Relaxed structures: Zr10FeSb5

One point defect at a time was put into Zr10FeSb5: Zr vacancy (15-fold site); Sb vacancy (next to 2 Fe and 8 Zr). The perfect cell has 32 atoms. Its lattice was held, and the atoms relaxed.

Zr10FeSb5 (C2), spin-polarized, relaxed in r2SCAN:
{"group": "C2", "cell": {"a": 12.476, "b": 11.163, "c": 5.571, "beta": 116.52}, "sites": [["Fe", "2a", 0, 0, 0], ["Sb", "2b", 0, 0, 0.5], ["Sb", "4c", 0.163, 0.337, 0.4131], ["Sb", "4c", 0.163, 0.663, 0.9131], ["Zr", "2a", 0, 0.5, 0], ["Zr", "2b", 0, 0.5, 0.5], ["Zr", "4c", 0.0769, 0.7851, 0.3187], ["Zr", "4c", 0.0769, 0.2149, 0.8352], ["Zr", "4c", 0.2149, 0.0769, 0.4568], ["Zr", "4c", 0.215, 0.9232, 0.9733]]}

A neutral Zr vacancy (15-fold site) in Zr10FeSb5 (C2), 32-atom cell, spin-polarized, relaxed in r2SCAN:
31
Lattice="-5.5817 5.5817 2.7855 5.5817 5.5817 2.7855 0 0 -11.1419" pbc="T T T"
Zr -0.828 2.429 -9.777
Sb 0.039 0.088 -8.277
Fe 5.539 5.576 -8.328
Sb -1.798 3.776 -6.97
Zr 3.196 4.711 -7.004
Zr -3.19 6.47 -7.017
Sb 1.841 7.403 -6.96
Zr -0.002 5.631 -5.542
Zr -0.8 2.374 -4.313
Zr -3.149 4.663 -4.151
Sb -1.889 7.393 -4.18
Zr 0.841 8.784 -4.218
Sb 1.852 3.77 -4.146
Zr 3.156 6.449 -4.129
Zr -0.002 5.59 -2.808
Zr 0.829 2.393 -1.367
Sb -1.83 3.763 -1.394
Zr 3.177 4.712 -1.437
Zr -3.178 6.431 -1.437
Sb 1.849 7.382 -1.375
Zr -0.837 8.742 -1.374
Zr -0.031 5.608 -0.018
Fe -0.041 11.038 0.002
Sb 1.832 3.802 1.325
Sb -1.845 7.399 1.375
Zr 0.857 8.738 1.35
Zr -3.186 4.721 1.462
Zr 3.194 6.443 1.46
Zr -0.009 5.627 2.778
Sb -0.001 11.148 2.783
Zr -0.854 8.755 4.252

A neutral Zr vacancy (15-fold site) in Zr10FeSb5 (C2), 32-atom cell, spin-polarized, relaxed in PBEsol:
31
Lattice="-5.5271 5.5271 2.7303 5.5271 5.5271 2.7303 0 0 -10.9213" pbc="T T T"
Zr -0.813 2.381 -9.607
Fe 5.447 5.531 -8.158
Sb 0.06 0.145 -8.043
Zr 3.219 4.701 -6.87
Zr -3.173 6.39 -6.88
Sb -1.79 3.724 -6.84
Sb 1.822 7.339 -6.812
Zr -0.021 5.577 -5.436
Zr -0.768 2.29 -4.29
Sb 1.828 3.722 -4.089
Zr -3.121 4.623 -4.052
Zr 3.109 6.379 -4.054
Sb -1.889 7.337 -4.097
Zr 0.815 8.746 -4.121
Zr -0.001 5.53 -2.762
Zr 0.823 2.371 -1.363
Sb -1.812 3.717 -1.36
Zr 3.169 4.675 -1.429
Zr -3.168 6.348 -1.416
Sb 1.835 7.317 -1.358
Zr -0.832 8.689 -1.331
Zr -0.029 5.555 -0.011
Fe -0.026 10.861 0.031
Sb 1.821 3.749 1.293
Zr 0.843 8.677 1.33
Zr -3.149 4.672 1.44
Zr 3.163 6.377 1.415
Sb -1.833 7.332 1.361
Zr -0.002 5.561 2.725
Sb 0.001 11.036 2.745
Zr -0.844 8.68 4.177

A neutral Sb vacancy (next to 2 Fe and 8 Zr) in Zr10FeSb5 (C2), 32-atom cell, spin-polarized, relaxed in r2SCAN:
{"group": "C2", "cell": {"a": 12.476, "b": 11.163, "c": 11.142, "beta": 116.52}, "sites": [["Fe", "4c", 0.0011, 0.9997, 0.2509], ["Sb", "2a", 0, 0.0005, 0], ["Sb", "4c", 0.1623, 0.6645, 0.7029], ["Sb", "4c", 0.1634, 0.3364, 0.9571], ["Sb", "4c", 0.1638, 0.337, 0.4563], ["Sb", "4c", 0.1647, 0.6623, 0.2105], ["Zr", "2a", 0, 0.5009, 0], ["Zr", "2b", 0, 0.4987, 0.5], ["Zr", "4c", 0.0012, 0.5003, 0.7496], ["Zr", "4c", 0.0723, 0.205, 0.6616], ["Zr", "4c", 0.0737, 0.7941, 0.4106], ["Zr", "4c", 0.0759, 0.7846, 0.9074], ["Zr", "4c", 0.0777, 0.2162, 0.1689], ["Zr", "4c", 0.2055, 0.9269, 0.7282], ["Zr", "4c", 0.2058, 0.0737, 0.4755], ["Zr", "4c", 0.2156, 0.0763, 0.9774], ["Zr", "4c", 0.2163, 0.9229, 0.2379]]}

A neutral Sb vacancy (next to 2 Fe and 8 Zr) in Zr10FeSb5 (C2), 32-atom cell, spin-polarized, relaxed in PBEsol:
{"group": "C2", "cell": {"a": 12.329, "b": 11.054, "c": 10.921, "beta": 116.29}, "sites": [["Fe", "4c", 0.0001, 0.9999, 0.7437], ["Sb", "2a", 0, 0.0011, 0], ["Sb", "4c", 0.1625, 0.6653, 0.7014], ["Sb", "4c", 0.1637, 0.3358, 0.9578], ["Sb", "4c", 0.1649, 0.3354, 0.457], ["Sb", "4c", 0.1659, 0.6628, 0.2131], ["Zr", "2a", 0, 0.5022, 0], ["Zr", "2b", 0, 0.4975, 0.5], ["Zr", "4c", 0.0018, 0.4997, 0.7493], ["Zr", "4c", 0.0689, 0.1979, 0.6648], ["Zr", "4c", 0.0704, 0.8019, 0.4052], ["Zr", "4c", 0.0758, 0.784, 0.9092], ["Zr", "4c", 0.0785, 0.2178, 0.1667], ["Zr", "4c", 0.1971, 0.0698, 0.4659], ["Zr", "4c", 0.1976, 0.93, 0.7276], ["Zr", "4c", 0.217, 0.0763, 0.9807], ["Zr", "4c", 0.2174, 0.9229, 0.2359]]}
